Relaxed point defects in Sc2ReSi2 (C2/m)

Each is one defect in a periodic cell, named by the atoms that it adds and removes. Nearby atoms may have rearranged, and its site needn't be the most stable one. Unless it was free, the lattice is the bulk crystal's, which may come from another functional.

One Sc vacancy (Re10Sc19Si20), relaxed in r2SCAN:
49
Lattice="-4.5476 0 8.3958 -1.2802 0 -16.874 0.6401 -10.0447 8.437" pbc="T T T"
Si -2.433 -1.917 -12.19
Re -1.363 -3.992 -11.554
Re -1.157 0 -11.632
Sc -2.042 -2.003 -9.407
Sc -2.071 -6.044 -9.346
Sc -4.441 0 -7.492
Si -1.422 0 -7.513
Si -1.265 -4.015 -7.412
Si -1.381 -8.181 -7.277
Sc -2.185 -6.022 -5.732
Sc -2.175 -2.006 -5.743
Re -5.097 -1.926 -5.337
Si -4.089 -4.046 -4.795
Si -3.797 0 -4.78
Si -1.793 -8.129 -3.753
Si -1.833 -4.042 -3.759
Si -1.5 0 -3.702
Re -0.723 -6.054 -3.117
Re -0.638 -2.082 -3.081
Sc -3.645 -6.041 -2.749
Sc -3.617 -2.006 -2.737
Si -4.572 -4.012 -1.075
Si -4.588 -8.064 -0.983
Sc -1.402 -8.042 -0.97
Si -4.543 0 -1.047
Sc -1.431 -4.002 -0.909
Sc -1.439 0 -0.905
Sc -3.845 -6.061 0.943
Sc -3.732 -1.993 0.892
Si -0.625 -6.031 1.025
Si -0.741 -1.864 1.16
Sc -1.535 -8.04 2.694
Sc -1.545 -4.023 2.705
Re -1.744 0 2.858
Re -4.456 -8.119 3.1
Re -4.469 -3.87 3.075
Si -3.449 -6 3.642
Si -3.434 -1.766 3.59
Si -1.193 -6.003 4.678
Re 0.002 -7.963 5.356
Sc -2.976 -8.04 5.7
Sc -3.005 -4.004 5.688
Sc -3.091 0 5.655
Si -3.932 -6.034 7.362
Si -3.948 -1.981 7.454
Sc -3.092 -8.053 9.329
Sc -3.205 -3.984 9.38
Re -3.829 -6.176 11.512
Si -2.794 -8.279 12.027

One Re vacancy (Re9Sc20Si20, net moment 0.6 μB), relaxed in r2SCAN:
49
Lattice="-4.5476 0 8.3958 -1.2802 0 -16.874 0.6401 -10.0447 8.437" pbc="T T T"
Sc -2.763 0 -14.13
Si -2.419 -1.907 -12.171
Re -1.332 -3.926 -11.557
Sc -4.306 0 -11.191
Sc -2.033 -6.02 -9.389
Sc -2.083 -2.073 -9.353
Sc -4.451 0 -7.54
Si -1.336 0 -7.451
Si -1.318 -8.029 -7.438
Si -1.279 -4.032 -7.42
Sc -2.247 -6.036 -5.726
Sc -2.19 -2.033 -5.746
Re -5.135 -2.105 -5.412
Si -4.31 0 -4.776
Si -3.961 -4.042 -4.691
Si -1.779 -8.137 -3.734
Si -1.768 -4.044 -3.666
Si -1.943 0 -3.703
Re -0.692 -6.118 -3.12
Re -0.728 -1.969 -3.114
Sc -3.638 -6.073 -2.741
Sc -3.675 -1.984 -2.75
Si -4.582 -8.048 -1.076
Si -4.549 -4.03 -1.071
Sc -1.393 -4.025 -0.952
Si -4.486 0 -1.001
Sc -1.443 -7.972 -0.916
Sc -1.431 0 -0.949
Sc -3.794 -6.032 0.907
Sc -3.824 -2.01 0.898
Si -0.638 -6.013 1.017
Si -0.678 -2.015 0.999
Sc -1.55 -8.012 2.691
Sc -1.607 -4.008 2.711
Re -4.495 -7.94 3.025
Re -4.523 -4.069 3.079
Re -4.643 0 3.078
Si -3.321 -6.003 3.746
Si -3.441 -1.986 3.65
Si -1.128 -6.001 4.771
Re -0.088 -8.075 5.323
Sc -3.035 -8.061 5.687
Sc -2.998 -3.972 5.696
Si -3.909 -6.014 7.366
Si -3.942 -1.997 7.361
Sc -3.184 -8.034 9.335
Sc -3.154 -4.013 9.344
Re -3.883 -5.976 11.516
Si -2.801 -8.058 12.087

One Si vacancy (Re10Sc20Si19), relaxed in r2SCAN:
49
Lattice="-4.5476 0 8.3958 -1.2802 0 -16.874 0.6401 -10.0447 8.437" pbc="T T T"
Si -2.464 -1.969 -12.149
Re -0.951 0 -11.825
Re -1.337 -3.985 -11.559
Sc -4.18 0 -11.179
Sc -1.993 -6.062 -9.397
Sc -2.046 -2.04 -9.409
Sc -4.355 0 -7.55
Si -1.345 0 -7.497
Si -1.202 -8.069 -7.388
Si -1.257 -4.05 -7.411
Sc -2.186 -2.074 -5.804
Sc -2.136 -6.068 -5.718
Re -5.043 -1.668 -5.257
Si -4.055 -3.935 -4.787
Si -2.344 0 -3.933
Si -1.824 -8.076 -3.712
Si -1.73 -3.959 -3.691
Re -0.75 -1.732 -3.16
Re -0.697 -6.06 -3.122
Sc -3.677 -6.044 -2.774
Sc -3.593 -2.142 -2.674
Si -4.527 -8.073 -1.087
Si -4.57 -4.052 -1.061
Si -4.506 0 -1.092
Sc -1.405 -8.004 -0.972
Sc -1.352 -3.982 -0.96
Sc -1.432 0 -0.967
Sc -3.782 -6.028 0.903
Sc -3.822 -1.989 0.901
Si -0.617 -5.994 1.026
Si -0.562 -1.976 1.049
Sc -1.546 -7.971 2.633
Sc -1.648 0 2.636
Sc -1.496 -3.977 2.719
Re -4.468 -4.03 3.068
Re -4.689 0 3.063
Re -4.402 -8.376 3.18
Si -3.415 -6.11 3.65
Si -3.41 -1.961 3.655
Si -1.089 -6.086 4.746
Re -0.11 -8.313 5.277
Sc -3.037 -4.001 5.663
Sc -2.952 -7.902 5.763
Si -3.93 -5.992 7.376
Si -3.887 -1.972 7.35
Sc -3.182 -8.055 9.338
Sc -3.142 -4.017 9.34
Re -3.828 -6.015 11.505
Si -2.77 -8.083 12.092
